Relaxed surfaces of CsSr6Nb16O32 (Pmm2)

Miller indices refer to the conventional cell with roughly a = 5.9 Å, b = 26.4 Å, c = 5.1 Å. A slab's termination, or an adsorbate's site, needn't be the most stable one. Unless it was free, the lattice is the bulk crystal's, which may come from another functional.

A (231) slab (5 Cs, 80 Nb, 160 O and 30 Sr atoms), relaxed in r2SCAN with the first 144 atoms held:
275
Lattice="11.7962 0 0 1.4765 27.4649 0 0 0 31.412" pbc="T T F"
O 0.772 13.405 12.417
O 3.738 13.405 12.383
O 6.68 13.377 12.404
O 9.656 13.395 12.417
O 2.16 22.519 12.432
O 5.113 22.495 12.449
O 11.012 22.452 12.436
Cs 5.17 10.648 12.518
O 8.079 22.509 12.468
O 2.273 5.325 12.713
O 5.193 5.268 12.698
O 8.162 5.3 12.712
O 11.105 5.262 12.72
Sr 7.975 17.789 12.907
Nb 3.647 21.045 12.908
Nb 6.584 21.008 12.904
Nb 9.545 20.971 12.887
Nb 12.483 21.007 12.906
Sr 6.778 3.366 12.982
O 6.697 15.75 13.082
O 3.733 15.8 13.122
O 9.618 15.806 13.1
O 12.586 15.772 13.094
O 2.256 7.692 13.412
O 5.232 7.67 13.413
O 8.144 7.662 13.408
O 11.11 7.68 13.379
O 2.16 25.998 13.443
O 5.113 26.009 13.469
O 8.079 25.987 13.479
O 11.012 26.053 13.481
Sr 9.706 24.042 13.683
Sr 10.923 2.985 13.925
O 3.634 19.276 14.142
O 3.634 1 14.184
O 9.533 1.041 14.196
O 0.711 1.054 14.217
O 6.581 1.067 14.172
O 6.585 19.286 14.177
O 9.559 19.263 14.188
O 12.483 19.326 14.189
Nb 6.683 14.065 14.346
Nb 3.75 14.035 14.355
Nb 9.6 14.05 14.389
Nb 0.808 14.054 14.384
Sr 11.202 17.26 14.359
Nb 3.647 26.988 14.635
Nb 2.259 6.071 14.683
Nb 5.176 6.061 14.727
Nb 8.18 6.06 14.721
Nb 11.122 6.091 14.707
Sr 2.054 23.76 14.654
Nb 6.584 27.021 14.65
Nb 12.483 27.021 14.653
Nb 9.545 27.061 14.656
O 11.11 12.692 14.835
O 2.256 12.665 14.856
O 5.232 12.683 14.869
O 8.144 12.692 14.869
O 6.588 21.74 14.888
O 3.655 21.796 14.921
O 9.532 21.807 14.885
O 12.485 21.783 14.901
Cs 0.746 9.935 14.971
O 6.681 4.549 15.172
O 0.769 4.556 15.15
O 3.737 4.588 15.164
O 9.645 4.613 15.166
Nb 5.121 20.259 15.339
Sr 2.353 2.654 15.434
Sr 3.551 17.077 15.359
Nb 2.159 20.296 15.356
Nb 8.059 20.295 15.358
Nb 11.019 20.332 15.361
O 2.273 15.037 15.534
O 8.162 15.06 15.547
O 5.193 15.094 15.552
O 11.105 15.088 15.574
O 6.685 6.968 15.832
O 3.72 6.949 15.861
O 0.808 6.958 15.865
O 9.628 6.98 15.864
O 3.655 25.275 15.931
O 6.588 25.34 15.934
O 9.532 25.286 15.895
O 12.485 25.297 15.921
Sr 5.281 23.33 16.135
Sr 6.498 2.273 16.377
O 5.109 0.328 16.648
O 11.006 0.288 16.636
O 2.157 0.355 16.624
O 2.161 18.574 16.629
O 5.135 18.551 16.64
O 8.059 18.614 16.641
O 11.006 18.564 16.595
O 8.083 0.342 16.67
Nb 5.176 13.337 16.841
Nb 8.18 13.342 16.836
Nb 11.122 13.322 16.808
Nb 2.259 13.353 16.798
Sr 6.778 16.548 16.811
Nb 9.631 5.359 17.136
Sr 9.426 23.047 17.107
Nb 2.159 26.309 17.103
Nb 5.121 26.349 17.108
Nb 8.059 26.308 17.105
Nb 11.019 26.276 17.087
Nb 0.752 5.349 17.18
Nb 3.756 5.347 17.174
Nb 6.698 5.379 17.159
O 0.808 11.97 17.321
O 3.72 11.98 17.322
O 6.685 11.98 17.288
O 9.628 11.952 17.308
O 2.164 21.027 17.34
O 5.107 21.094 17.337
Cs 8.118 9.223 17.423
O 8.061 21.071 17.353
O 11.027 21.084 17.373
O 2.256 3.837 17.625
O 8.141 3.843 17.603
O 5.221 3.901 17.618
O 11.109 3.875 17.616
Sr 10.923 16.365 17.811
Nb 12.493 19.546 17.792
Nb 3.635 19.583 17.81
Nb 6.595 19.62 17.813
Nb 9.531 19.583 17.808
Sr 9.725 1.942 17.886
O 3.737 14.347 17.999
O 9.645 14.325 17.987
O 6.681 14.375 18.026
O 12.565 14.382 18.005
O 8.18 6.246 18.318
O 11.092 6.237 18.313
O 2.261 6.255 18.284
O 5.203 6.268 18.316
O 5.107 24.573 18.347
O 2.164 24.628 18.386
O 8.061 24.584 18.374
O 11.027 24.563 18.383
Sr 12.653 22.617 18.587
Sr 2.074 1.56 18.829
O 6.581 17.852 19.047
O 8.141 16.293 8.315
Sr 8.022 18.773 9.302
O 12.527 20.744 9.412
Nb 3.753 15.403 9.546
Nb 12.559 15.355 9.54
Nb 6.708 15.489 9.529
Nb 9.589 15.498 9.515
O 6.566 20.673 9.473
O 9.51 20.666 9.466
O 3.597 22.804 9.797
O 2.267 14.058 9.91
O 5.237 14.093 9.903
O 8.163 14.088 9.904
O 11.059 14.052 9.919
Sr 10.852 25.16 9.983
O 6.57 23.13 10.15
O 9.562 23.168 10.149
O 12.483 23.239 10.188
Sr 12.319 18.595 10.365
O 5.24 16.533 10.538
O 11.075 16.506 10.511
O 2.228 16.582 10.45
Nb 2.037 21.718 10.485
Nb 5.229 21.726 10.482
Nb 10.963 21.734 10.469
Nb 8.085 21.759 10.476
O 8.151 16.569 10.759
Cs 10.941 11.273 11.014
Sr 2.49 24.78 11.091
O 12.499 26.626 11.144
O 9.55 26.669 11.185
O 3.647 26.805 11.165
O 6.578 26.812 11.164
Sr 3.468 3.518 11.503
O 2.175 19.99 11.686
O 8.054 20 11.709
O 11.021 20.017 11.74
O 5.098 20.057 11.714
O 8.045 1.638 11.87
O 11 1.638 11.882
O 2.162 1.733 11.924
O 5.093 1.801 11.905
Nb 8.164 14.743 11.935
Nb 2.245 14.769 11.948
Nb 5.228 14.778 11.929
Nb 11.096 14.805 11.935
Sr 3.826 17.982 11.898
Sr 6.531 24.594 12.018
Nb 0.681 0.31 12.2
Nb 3.634 0.287 12.214
Nb 6.595 0.256 12.175
Nb 9.532 0.266 12.199
Nb 0.773 6.692 12.354
Nb 6.688 6.728 12.359
Nb 9.628 6.694 12.374
Nb 3.75 6.764 12.369
O 3.632 17.861 19.01
O 8.042 27.033 19.099
O 2.162 27.08 19.092
O 5.131 27.079 19.118
O 10.997 27.108 19.084
Nb 6.593 12.569 19.236
O 9.538 17.84 19.154
O 12.53 17.816 19.202
Nb 1.063 12.432 19.301
Nb 3.838 12.591 19.269
Nb 9.375 12.565 19.32
Sr 2.428 15.728 19.367
Nb 5.24 4.56 19.524
Nb 8.12 4.551 19.545
Nb 3.634 25.61 19.549
Nb 6.596 25.578 19.517
Nb 9.524 25.608 19.547
Nb 12.483 25.675 19.541
Nb 11.101 4.641 19.631
Nb 2.282 4.658 19.623
O 2.292 11.123 19.6
O 5.206 11.241 19.646
O 8.18 11.205 19.601
Sr 5.024 22.348 19.576
O 6.691 3.071 19.694
O 3.642 20.399 19.779
O 9.542 20.389 19.789
O 12.502 20.359 19.754
Cs 3.738 8.491 19.853
O 6.583 20.367 19.939
O 3.765 3.126 20.022
O 9.61 3.12 19.996
O 0.795 3.214 20.074
O 11.124 12.548 20.165
O 5.225 13.734 20.238
Nb 5.094 18.843 20.214
Nb 8.075 18.869 20.18
Nb 2.193 18.959 20.225
Nb 11.006 18.963 20.18
O 2.259 13.575 20.288
O 8.117 13.666 20.269
Sr 6.711 15.516 20.376
Sr 5.363 1.315 20.64
O 0.782 5.564 20.746
O 9.483 5.441 20.812
O 3.879 5.475 20.797
O 9.527 23.894 20.823
O 12.466 23.935 20.784
O 6.684 5.311 20.885
O 6.614 23.791 20.927
O 3.644 23.885 20.855
Sr 9.273 1.082 21.349
Sr 8.347 21.855 21.276
O 3.622 18.356 21.468
O 6.562 26.383 21.515
O 3.611 26.385 21.574
O 9.537 26.396 21.583
O 12.492 26.433 21.666
Nb 2.141 24.905 21.879
Nb 11.016 24.919 21.891
Nb 5.122 24.964 21.914
Nb 8.047 24.983 21.924
Nb 0.795 3.996 22.066
Nb 3.62 4.116 22.233
Nb 9.745 4.184 22.296
O 11.068 2.486 22.359
O 2.288 2.55 22.359
O 8.119 2.946 22.366
O 5.326 2.972 22.361
Nb 6.68 4.493 22.634
Sr 0.912 0.758 22.679
O 2.23 4.903 23.181
O 11.18 4.85 23.259
O 5.125 5.228 23.293
O 8.26 5.216 23.319

A (211) slab (5 Cs, 80 Nb, 160 O and 30 Sr atoms), relaxed in r2SCAN with the first 101 atoms held:
275
Lattice="11.7962 0 0 4.4242 26.4982 0 0 0 28.8704" pbc="T T F"
Nb 6.595 22.227 12.123
Nb 9.531 22.19 12.125
Nb 12.493 22.15 12.115
Nb 15.431 22.189 12.127
O 6.681 6.928 12.317
O 12.565 6.93 12.294
O 3.737 6.964 12.302
O 9.645 6.989 12.299
Nb 5.176 15.873 12.33
Nb 8.18 15.876 12.325
Nb 11.122 15.852 12.3
Nb 14.055 15.88 12.286
Sr 12.653 25.316 12.329
O 3.72 9.414 12.549
O 6.685 9.426 12.518
O 9.628 9.445 12.547
O 12.604 9.423 12.552
Nb 2.171 1.889 12.719
Nb 5.107 1.924 12.728
Nb 11.007 1.924 12.731
Nb 8.069 1.965 12.726
Sr 10.923 19.027 12.724
Sr 2.353 5.113 12.925
O 6.685 14.622 13.021
O 9.628 14.598 13.046
O 3.72 14.628 13.054
O 12.604 14.618 13.055
O 3.737 17.08 13.281
O 6.681 17.112 13.303
O 9.645 17.055 13.273
O 12.565 17.114 13.281
Sr 5.002 25.218 13.336
Cs 8.118 11.937 13.664
O 6.581 20.717 13.663
O 9.533 20.733 13.695
O 12.507 20.713 13.71
O 3.634 20.775 13.699
Sr 6.498 4.913 13.923
O 9.536 23.276 13.939
O 12.479 23.341 13.924
O 15.433 23.321 13.944
O 6.603 23.338 13.961
Nb 3.756 8.082 14.136
Nb 6.698 8.111 14.116
Nb 9.631 8.086 14.097
Nb 12.548 8.085 14.142
Sr 14.15 18.776 14.248
O 2.179 0.445 14.31
O 8.055 0.449 14.273
O 5.112 0.51 14.301
O 11.009 0.465 14.297
O 11.006 3.011 14.544
O 2.157 3.074 14.52
O 5.109 3.053 14.548
O 8.083 3.07 14.567
Nb 5.107 21.944 14.666
Nb 8.069 21.904 14.657
Nb 11.007 21.943 14.669
Nb 13.967 21.981 14.664
O 5.221 6.743 14.84
O 8.141 6.684 14.836
O 11.109 6.718 14.844
Nb 6.698 15.606 14.842
Nb 9.631 15.634 14.827
O 2.256 6.682 14.859
Nb 3.756 15.63 14.867
Nb 12.548 15.627 14.872
Sr 8.229 25.07 14.871
O 2.261 9.18 15.059
O 5.203 9.198 15.088
O 8.18 9.177 15.094
O 11.092 9.168 15.091
Nb 9.543 1.642 15.261
Nb 0.683 1.678 15.27
Nb 3.645 1.719 15.268
Nb 6.582 1.678 15.272
Sr 6.498 18.781 15.265
Sr 9.725 4.867 15.467
O 5.203 14.352 15.587
O 8.18 14.372 15.597
O 11.092 14.382 15.596
O 14.057 14.376 15.562
O 5.221 16.809 15.815
O 11.109 16.833 15.823
O 8.141 16.868 15.822
O 14.053 16.866 15.845
Sr 12.374 24.972 15.878
Cs 3.693 11.691 16.205
O 5.109 20.487 16.236
O 11.006 20.529 16.241
O 13.953 20.471 16.204
O 8.083 20.467 16.252
Sr 2.074 4.667 16.464
O 5.112 23.03 16.481
O 8.055 23.095 16.465
O 11.009 23.075 16.486
O 13.975 23.092 16.503
Nb 5.207 7.84 16.638
Nb 8.124 7.839 16.683
Nb 11.128 7.836 16.678
Nb 2.274 7.865 16.658
O 8.12 16.178 8.434
O 10.927 16.622 8.426
Sr 13.791 25.675 8.41
O 5.14 16.346 8.463
Sr 11.066 19.248 8.511
O 13.117 17.987 8.683
O 3.606 21.375 8.681
O 9.614 21.163 8.818
O 12.49 21.253 8.77
Sr 3.488 5.207 8.861
O 6.564 21.171 8.875
O 6.591 23.628 8.994
O 9.527 23.621 8.968
O 12.5 23.78 8.991
O 15.41 23.875 9.005
Nb 6.674 8.541 9.114
Nb 3.749 8.604 9.13
Nb 9.616 8.568 9.159
Nb 12.583 8.568 9.15
O 5.093 1.05 9.339
O 10.995 0.846 9.365
O 8.069 0.87 9.411
O 2.166 1.047 9.36
O 10.995 3.39 9.546
O 13.921 15.043 9.53
Nb 8.062 22.306 9.514
Nb 5.117 22.364 9.529
O 8.054 3.397 9.581
O 2.16 3.55 9.649
O 5.102 3.598 9.612
O 5.171 7.136 9.592
O 2.282 7.223 9.625
Sr 14.922 19.3 9.644
Nb 11.037 22.424 9.555
Nb 13.954 22.486 9.568
O 8.168 7.204 9.676
O 11.109 7.248 9.714
Nb 6.705 16.1 9.743
Nb 12.511 16.47 9.669
Sr 5.349 25.543 9.716
Nb 3.815 15.972 9.802
Nb 9.591 16.109 9.786
O 2.251 9.733 9.927
O 8.132 9.719 9.922
O 11.112 9.743 9.901
O 5.221 9.701 9.951
Nb 6.592 2.108 10.164
Nb 9.531 2.108 10.177
Nb 0.685 2.181 10.171
Nb 3.631 2.178 10.202
Sr 6.818 5.262 10.349
O 11.066 14.911 10.4
Cs 6.458 12.223 10.519
O 5.232 14.77 10.506
O 8.124 14.791 10.53
Sr 9.418 25.458 10.489
O 5.232 17.322 10.732
O 8.141 17.314 10.71
O 14.26 17.218 10.758
O 11.042 17.435 10.803
Sr 10.926 5.136 11.121
O 13.989 21.016 11.135
O 5.098 21.01 11.173
O 8.062 21.033 11.209
O 11.009 21.003 11.167
Cs 12.484 12.188 11.339
O 8.083 23.503 11.372
O 11.014 23.546 11.404
O 13.956 23.507 11.416
O 5.117 23.559 11.388
Nb 2.262 8.316 11.592
Nb 5.189 8.299 11.611
Nb 8.166 8.31 11.598
Nb 11.114 8.358 11.609
Sr 6.68 19.072 11.582
O 0.691 0.706 11.751
O 3.656 0.733 11.758
O 6.585 0.717 11.778
O 9.535 0.765 11.797
O 3.633 3.239 12.023
O 0.688 3.289 12.012
O 6.589 3.301 11.982
O 9.552 3.273 11.985
O 3.628 0.217 16.839
Sr 9.722 18.513 16.782
O 6.583 0.244 16.855
O 9.548 0.231 16.885
O 0.66 0.29 16.883
O 0.679 2.821 17.076
O 3.649 2.821 17.103
O 6.56 2.783 17.09
O 9.515 2.855 17.067
O 6.686 6.433 17.1
Nb 3.643 21.648 17.177
Nb 6.584 21.699 17.19
Nb 9.54 21.726 17.204
Nb 12.47 21.708 17.193
O 3.765 6.481 17.371
O 9.599 6.478 17.376
O 12.602 6.524 17.396
Nb 14.056 15.342 17.364
Nb 5.22 15.416 17.379
Nb 8.149 15.399 17.386
Nb 11.119 15.397 17.38
O 12.577 8.987 17.604
Sr 15.596 24.822 17.643
O 3.841 8.943 17.696
O 9.537 8.927 17.717
Nb 5.114 1.432 17.782
Nb 2.149 1.464 17.813
Nb 8.043 1.475 17.811
Nb 10.999 1.538 17.796
O 6.679 8.845 17.831
Sr 13.812 18.512 17.803
O 9.642 14.105 18.127
O 3.772 14.104 18.189
O 12.565 14.07 18.181
O 6.676 14.155 18.196
Sr 5.382 4.812 18.286
O 12.594 16.546 18.419
O 3.674 16.627 18.411
O 6.742 16.64 18.402
O 9.636 16.632 18.439
Sr 7.95 24.735 18.461
Cs 11.07 11.441 18.588
O 9.51 20.136 18.723
O 6.573 20.232 18.753
O 12.465 20.232 18.822
O 3.637 20.172 18.86
Sr 9.287 4.666 19.039
O 12.481 22.836 19.009
O 15.413 22.797 19.002
O 6.576 22.834 19.05
Nb 12.594 7.669 19.196
O 9.564 22.891 19.197
Sr 5.263 18.249 19.31
O 2.155 0.019 19.429
O 8.05 0.045 19.406
O 10.975 0.079 19.383
Nb 3.606 7.847 19.353
Nb 9.761 7.85 19.368
O 9.556 26.442 19.512
O 2.135 2.624 19.639
O 5.077 2.61 19.587
Nb 5.125 21.496 19.643
Nb 13.946 21.492 19.648
O 8.04 2.645 19.657
O 11.014 2.704 19.736
O 8.111 6.698 19.696
O 5.32 6.756 19.683
Nb 6.681 8.291 19.684
Nb 8.057 21.413 19.662
Nb 10.979 21.399 19.652
O 11.077 6.245 19.798
O 2.3 6.33 19.786
Nb 3.796 15.113 19.9
Nb 9.712 15.053 19.855
Nb 12.55 15.125 19.881
Nb 6.679 15.174 19.899
O 2.207 8.81 20.122
Sr 11.296 24.592 20.09
Nb 0.664 1.241 20.247
O 11.176 8.774 20.175
O 5.131 9.135 20.207
O 8.292 9.109 20.187
Nb 3.64 1.288 20.253
Nb 6.558 1.317 20.264
Nb 9.529 1.269 20.26
Sr 0.933 4.614 20.434
Sr 9.188 18.211 20.397
O 11.138 14.018 20.678
O 5.249 14.195 20.779
O 14.072 15.783 20.947
O 8.248 16.042 20.882

A (110) slab (4 Cs, 64 Nb, 128 O and 24 Sr atoms), relaxed in r2SCAN:
220
Lattice="10.2166 0 0 0 27.026 0 0 0 27.8895" pbc="T T F"
O 5.014 19.545 8.579
O 10.118 19.536 8.574
O 2.773 25.895 8.577
O 5.234 5.349 8.73
O 0.108 5.441 8.697
O 7.793 25.853 8.704
Nb 3.633 18.233 8.808
Nb 8.741 18.221 8.808
O 2.501 11.619 8.943
O 7.601 11.639 8.944
Nb 1.484 4.153 9.039
Sr 3.523 1.034 9.12
Nb 6.659 4.113 9.104
O 4.984 16.996 9.064
O 10.094 16.989 9.065
Nb 4.09 24.607 9.087
Nb 9.178 24.66 9.074
O 0.196 2.778 9.184
O 5.327 2.631 9.286
Nb 1.074 10.516 9.265
Nb 6.178 10.537 9.255
Sr 0.981 21.635 9.31
Sr 6.107 21.635 9.338
O 2.84 23.201 9.3
O 7.912 23.238 9.332
Sr 4.101 7.404 9.518
Sr 9.207 7.46 9.51
O 2.343 9.097 9.626
O 7.447 9.121 9.612
O 2.465 19.719 9.746
O 7.577 19.714 9.747
O 2.595 5.543 10.108
O 7.676 5.62 10.146
O 0.029 26.14 10.073
O 5.145 26.253 10.051
O 5.053 11.875 10.204
O 10.173 11.872 10.21
O 2.508 17.325 10.203
O 7.612 17.319 10.201
Nb 0.828 18.482 10.187
Nb 5.936 18.484 10.188
Nb 4.229 4.256 10.301
Nb 9.318 4.349 10.318
Nb 1.695 24.935 10.297
Nb 6.809 24.936 10.318
O 2.546 3.003 10.611
Nb 8.485 10.76 10.647
O 7.707 3.124 10.651
Nb 3.371 10.753 10.655
O 0.069 23.674 10.675
O 5.157 23.715 10.698
O 5.025 9.467 10.796
O 10.135 9.469 10.816
Sr 0.646 1.267 11.004
Sr 6.294 1.274 11.106
Cs 4.17 14.81 11.312
Cs 9.286 14.804 11.312
O 10.209 20.143 11.255
O 5.101 20.152 11.258
O 2.535 26.621 11.408
O 5.078 5.921 11.472
O 10.192 5.944 11.485
O 7.706 26.492 11.516
Nb 3.359 18.867 11.596
Nb 8.468 18.859 11.596
O 2.553 12.266 11.746
O 7.662 12.27 11.745
Nb 1.72 4.628 11.809
Nb 6.828 4.673 11.833
O 5.075 17.682 11.817
O 10.187 17.677 11.817
Nb 4.278 25.349 11.79
Nb 9.394 25.279 11.811
O 2.573 24.101 12.04
O 5.105 3.37 12.082
O 10.171 3.386 12.093
Nb 0.818 11.114 12.057
Nb 5.927 11.119 12.054
O 7.669 24.045 12.071
O 2.525 9.847 12.332
O 7.629 9.849 12.323
Sr 4.092 22.192 12.376
Sr 9.219 22.166 12.372
Sr 0.991 7.971 12.544
Sr 6.101 7.971 12.531
O 2.517 20.432 12.695
O 7.628 20.426 12.692
O 2.567 6.213 12.941
O 7.672 6.219 13
Nb 0.84 19.18 12.999
Nb 5.947 19.183 12.998
O 5.147 26.898 12.956
O 10.204 26.888 12.969
Nb 4.256 5.005 13.206
Nb 9.366 5.005 13.219
O 5.094 12.592 13.197
O 10.2 12.589 13.2
O 2.548 17.981 13.227
O 7.654 17.978 13.228
Nb 1.721 25.629 13.187
Nb 6.836 25.586 13.222
O 2.567 3.742 13.516
O 7.674 3.732 13.507
Nb 3.385 11.403 13.47
Nb 8.492 11.401 13.468
O 0.023 24.31 13.501
O 5.108 24.324 13.486
O 5.108 10.088 13.713
O 10.212 10.084 13.72
Sr 4.076 1.913 13.851
Sr 9.185 1.947 14.039
O 0 20.798 14.176
O 5.103 20.802 14.17
O 2.565 0.128 14.383
O 7.676 0.118 14.374
O 0 6.562 14.404
O 5.131 6.576 14.388
Nb 3.384 19.485 14.421
Nb 8.493 19.483 14.42
Nb 1.728 5.3 14.668
Nb 6.829 5.257 14.703
O 2.546 12.908 14.662
O 7.656 12.905 14.663
O 5.091 18.296 14.689
O 10.202 18.294 14.693
Nb 4.258 25.881 14.67
Nb 9.365 25.88 14.684
O 0.039 3.988 14.934
O 5.095 3.998 14.92
Nb 0.839 11.703 14.892
Nb 5.949 11.706 14.891
O 2.564 24.667 14.889
O 7.676 24.672 14.949
O 2.52 10.46 15.198
O 7.625 10.454 15.195
Sr 6.1 22.915 15.345
Sr 0.993 22.915 15.359
Sr 4.111 8.72 15.517
Sr 9.2 8.694 15.514
O 2.52 21.037 15.567
O 7.633 21.039 15.558
O 5.062 0.474 15.797
O 10.213 0.49 15.807
O 2.561 6.841 15.819
O 7.682 6.785 15.849
Nb 0.819 19.767 15.836
Nb 5.926 19.772 15.833
Nb 9.386 5.537 16.099
Nb 4.285 5.607 16.078
O 5.079 13.209 16.072
O 10.184 13.203 16.073
O 2.553 18.616 16.144
O 7.662 18.62 16.144
Nb 1.72 26.213 16.056
Nb 6.828 26.258 16.081
Nb 3.36 12.027 16.293
Nb 8.468 12.019 16.294
O 2.597 4.393 16.374
O 5.084 24.942 16.405
O 10.187 24.965 16.417
O 7.643 4.264 16.481
O 5.101 10.743 16.635
O 10.209 10.733 16.631
Cs 4.178 16.082 16.578
Cs 9.279 16.076 16.577
Sr 1.185 2.586 16.783
Sr 5.754 2.593 16.886
O 5.027 21.417 17.073
O 10.133 21.419 17.093
O 2.599 0.736 17.238
O 0.049 7.171 17.191
O 5.177 7.212 17.214
Nb 3.377 20.126 17.243
Nb 8.479 20.133 17.234
O 7.655 0.856 17.279
Nb 1.701 5.95 17.571
Nb 6.804 5.951 17.592
Nb 4.21 26.537 17.571
Nb 9.337 26.63 17.588
Nb 0.827 12.402 17.702
Nb 5.937 12.404 17.703
O 2.504 13.567 17.688
O 7.617 13.561 17.687
O 5.065 19.014 17.679
O 10.161 19.011 17.685
O 2.568 25.266 17.744
O 0.037 4.633 17.838
O 5.137 4.745 17.817
O 7.704 25.343 17.781
O 2.469 11.172 18.142
O 7.573 11.167 18.144
O 2.339 21.765 18.277
O 7.451 21.789 18.264
Sr 4.098 23.426 18.38
Sr 9.209 23.481 18.372
O 0.219 1.229 18.604
O 2.803 7.647 18.557
O 7.948 7.685 18.589
Sr 0.999 9.251 18.551
Sr 6.089 9.25 18.58
Nb 1.07 20.349 18.634
Nb 6.182 20.37 18.624
O 5.304 1.082 18.705
Sr 8.631 2.826 18.769
Nb 4.069 6.226 18.816
Nb 9.199 6.279 18.803
O 4.986 13.897 18.825
O 10.092 13.89 18.826
Nb 1.551 26.773 18.785
O 2.493 19.247 18.946
O 7.609 19.267 18.946
Nb 6.592 26.733 18.85
Nb 3.633 12.665 19.081
Nb 8.741 12.653 19.082
O 2.685 5.033 19.185
O 5.216 25.445 19.192
O 0.126 25.537 19.16
O 7.881 4.991 19.313
O 10.122 11.341 19.31
O 5.009 11.35 19.315
